Relaxed surfaces of AgAl2CuS4 (I-4)

Miller indices refer to the conventional cell with roughly a = 5.5 Å, c = 10.4 Å. A slab's termination, or an adsorbate's site, needn't be the most stable one. Unless it was free, the lattice is the bulk crystal's, which may come from another functional.

A (101) slab (3 Ag, 6 Al, 3 Cu and 12 S atoms), relaxed in r2SCAN with the first 8 atoms held:
24
Lattice="5.4872 0 0 -2.7436 5.9199 0 0 0 28.2166" pbc="T T F"
S 1.458 0.533 12.062
Al 0 4.648 12.508
S -1.231 2.819 13.001
Al 0 1.053 13.723
S 1.285 5.312 14.243
Ag 2.744 3.377 14.939
S 1.231 1.467 15.586
Cu 0 5.701 16.154
S 1.345 2.953 7.171
S -1.164 5.298 7.958
Al 2.384 1.394 8.223
Al 0.037 3.613 8.821
S 4.111 1.903 9.494
Ag -2.584 5.833 9.945
S 1.246 4.047 10.718
Cu 2.721 2.335 11.281
S -1.294 3.923 16.926
Al -0.013 2.117 17.355
S 4.266 0.279 17.883
Al 2.802 4.46 18.679
S 1.392 2.678 19.048
Ag 2.505 0.447 19.614
Cu -0.189 3.702 20.08
S -1.862 4.852 20.704

A (110) slab (6 Ag, 12 Al, 6 Cu and 24 S atoms), relaxed in r2SCAN:
48
Lattice="7.7601 0 0 0 10.4915 0 0 0 26.0401" pbc="T T F"
S 3.105 9.605 7.068
S 7.541 3.911 7.262
Cu 2.489 7.828 8.035
Ag 0.842 9.755 8.705
Al 7.7 2.449 8.842
S 6.08 7.043 8.756
Al 7.498 5.402 8.89
Al 3.635 0.034 8.98
S 2.002 1.637 9.264
S 5.733 1.231 9.368
S 1.835 6.282 9.368
Ag 4.329 5.599 9.543
S 7.528 3.834 10.789
S 3.826 9.125 10.812
Cu 5.832 7.773 10.903
Al 1.939 7.856 11.019
S 0.045 9.123 11.116
Al 5.673 2.541 11.219
Cu 1.886 2.68 11.276
S 3.857 3.868 11.299
S 2.126 6.639 12.929
S 5.703 6.608 12.917
Ag 3.811 10.445 12.937
Al 7.748 10.485 12.935
S 1.754 1.393 13.111
S 5.937 1.362 13.123
Ag 0.069 5.199 13.103
Al 3.892 5.239 13.105
S 0.023 9.114 14.741
Al 5.968 7.787 14.821
Cu 1.994 7.925 14.764
S 3.835 3.878 14.924
Al 1.941 2.61 15.021
Cu 5.808 2.527 15.137
S 0.054 3.879 15.228
S 4.112 9.08 15.251
Ag 7.312 0.353 16.497
S 2.045 1.037 16.672
S 5.907 6.477 16.673
S 1.878 6.883 16.776
Al 0.245 5.28 17.06
Al 4.142 0.156 17.15
Al 3.94 7.695 17.198
S 5.56 1.797 17.284
Ag 3.038 4.509 17.335
Cu 1.391 2.582 18.005
S 4.099 9.157 18.778
S 0.775 4.36 18.972

A (101) slab (3 Ag, 6 Al, 3 Cu and 12 S atoms), relaxed in r2SCAN with the first 8 atoms held:
24
Lattice="5.4872 0 0 -2.7436 5.9199 0 0 0 28.2916" pbc="T T F"
Ag 2.744 3.377 12.062
S 1.231 1.467 12.709
Cu 0 5.701 13.278
S -1.285 3.91 14.048
Al 0 2.105 14.493
S 4.257 0.276 14.987
Al 2.744 4.43 15.709
S 1.285 2.769 16.229
S 0.973 3.875 7.64
Ag 2.702 5.411 7.904
Cu 2.441 2.72 8.892
S 1.555 0.594 9.225
Al 0.093 4.619 9.537
S -1.194 2.833 10.148
Al 0.002 1.029 10.854
S 1.279 5.308 11.364
Ag 2.764 0.834 16.985
S -1.529 4.842 17.564
Cu 0.085 3.246 18.176
S 4.313 1.418 18.881
Al 2.772 5.434 19.42
Al 2.376 1.761 19.91
S 1.413 3.742 20.005
S 1.455 0.134 20.991

A (102) slab (6 Ag, 12 Al, 6 Cu and 24 S atoms), relaxed in r2SCAN with the first 16 atoms held:
48
Lattice="5.4872 0 0 0 15.1826 0 0 0 24.1539" pbc="T T F"
S 1.513 3.376 10.992
Al 2.744 1.471 11.11
Al 2.744 5.267 11.11
Cu 2.744 9.062 11.11
S 1.231 10.842 11.111
Ag 2.744 12.858 11.11
S 1.285 14.914 11.071
S 1.458 7.118 11.266
S 4.257 8.984 12.888
S 3.974 1.267 13.007
Ag 0 3.284 13.006
S 4.029 5.339 12.967
Al 0 7.079 13.006
Al 0 10.875 13.006
Cu 0 14.671 13.006
S 4.202 12.727 13.162
S 1.696 7.345 6.945
S 1.076 3.764 6.989
S 1.199 14.734 7.233
S 1.338 10.992 7.439
Ag 2.28 1.715 7.713
Al 2.25 5.346 7.801
Al 2.389 9.159 7.981
Cu 2.338 12.992 7.972
Cu 0.234 3.336 9.048
Ag 0.201 7.176 9.009
S 4.256 12.97 9.114
Al 0.083 14.87 9.099
S 3.971 5.257 9.219
Al 5.474 11.12 9.236
S 4.153 9.218 9.275
S 4.212 1.536 9.352
S 1.334 10.844 14.825
S 1.516 14.557 14.794
Al 2.742 1.226 14.908
S 1.278 6.938 14.869
S 1.552 3.221 15.012
Cu 2.836 5.162 14.964
Al 2.795 12.624 15.005
Ag 3.089 8.942 15.225
Al 5.084 3.288 16.033
Cu 5.077 10.715 16.309
Al 5.118 7.077 16.358
Ag 5.137 14.308 16.383
S 4.081 1.469 16.696
S 4.165 5.119 16.868
S 3.76 12.419 16.953
S 4.414 8.815 17.354

A (132) slab (7 Ag, 14 Al, 7 Cu and 28 S atoms), relaxed in r2SCAN with the first 24 atoms held:
56
Lattice="6.5248 0 0 2.7045 14.6941 0 0 0 27.5793" pbc="T T F"
S 5.382 3.665 11.585
S 0.062 0.111 11.655
S 3.518 11.235 11.825
S 4.485 7.279 11.857
Al 3.262 3.074 12.142
Al 2.307 6.747 12.142
Cu 7.877 10.421 12.142
Ag 6.922 14.094 12.142
S 7.69 8.363 13.232
S 2.369 4.809 13.302
S 3.121 1.239 13.473
S 6.792 11.977 13.504
Cu 0.955 0.425 13.79
Ag 6.525 4.098 13.79
Al 5.57 7.772 13.79
Al 4.615 11.445 13.79
S 4.676 9.507 14.95
S 3.472 13.061 14.879
S 5.428 5.937 15.12
S 6.395 1.981 15.152
Al 4.217 1.449 15.437
Cu 3.262 5.123 15.437
Ag 2.307 8.796 15.437
Al 7.877 12.47 15.437
Ag 8.836 14.651 8.067
S 5.492 2.171 8.414
S 2.723 12.403 8.605
Cu 3.814 1.006 9.323
Ag 1.966 4.63 9.629
Al 7.299 11.941 9.589
S 5.835 13.617 9.789
S 7.159 9.874 9.95
S 2.222 2.385 10.224
S 1.263 6.757 10.167
Al 6.473 2.038 10.403
Al 3.731 13.073 10.527
Ag 4.974 9.502 10.857
Cu 6.01 5.751 11.058
S 3.248 3.1 16.612
S 6.934 14.172 16.564
S 7.715 10.681 16.745
Ag 0.839 0.071 16.834
S 2.183 6.644 16.796
Al 1.083 2.826 16.951
Al 6.48 6.13 17.149
Cu 5.537 9.808 17.154
S 6.474 4.161 18.215
Al 3.32 7.958 18.215
S 4.494 11.565 18.181
S 5.519 7.813 18.316
Al 5.79 13.358 18.529
Al 2.306 11.1 18.699
S 1.841 0.49 19.041
Cu 2.762 14.039 19.4
S 2.307 9.133 19.724
S 7.612 12.739 19.789

A (110) slab (6 Ag, 12 Al, 6 Cu and 24 S atoms), relaxed in r2SCAN with the first 24 atoms held:
48
Lattice="7.7601 0 0 0 10.4915 0 0 0 26.1173" pbc="T T F"
Ag 0 0 11.119
Al 3.88 0 11.119
S 2.101 1.392 11.08
Al 0 5.246 11.119
Ag 3.88 5.246 11.119
S 5.981 6.638 11.08
S 5.659 1.392 11.157
S 1.779 6.638 11.157
S 7.722 3.853 12.898
S 3.841 9.099 12.898
Cu 1.94 2.623 13.059
Al 5.82 2.623 13.059
Al 1.94 7.869 13.059
Cu 5.82 7.869 13.059
S 3.919 3.853 13.22
S 0.039 9.099 13.22
Al 0 0 14.999
Ag 3.88 0 14.999
S 1.779 1.392 15.037
S 5.981 1.392 14.96
Ag 0 5.246 14.999
Al 3.88 5.246 14.999
S 2.101 6.638 14.96
S 5.659 6.638 15.037
S 5.969 1.637 6.732
S 1.849 1.567 7.367
Ag 4.084 0.548 7.721
Al 7.612 0.847 7.83
Cu 5.979 2.759 8.716
S 7.728 9.173 8.709
S 4.011 3.988 8.978
Al 2.151 2.867 9.201
S 0.136 3.979 9.296
S 3.918 9.12 9.293
Cu 1.767 8.348 9.723
Al 5.961 8.379 9.772
Al 1.8 3.133 16.346
Cu 5.993 3.102 16.394
S 3.842 3.874 16.824
S 7.624 9.225 16.821
Al 5.609 8.113 16.916
S 3.749 9.234 17.139
S 0.032 3.927 17.409
Cu 1.781 8.005 17.402
Al 0.148 6.092 18.288
Ag 3.676 5.794 18.397
S 5.911 6.812 18.75
S 1.791 6.883 19.385
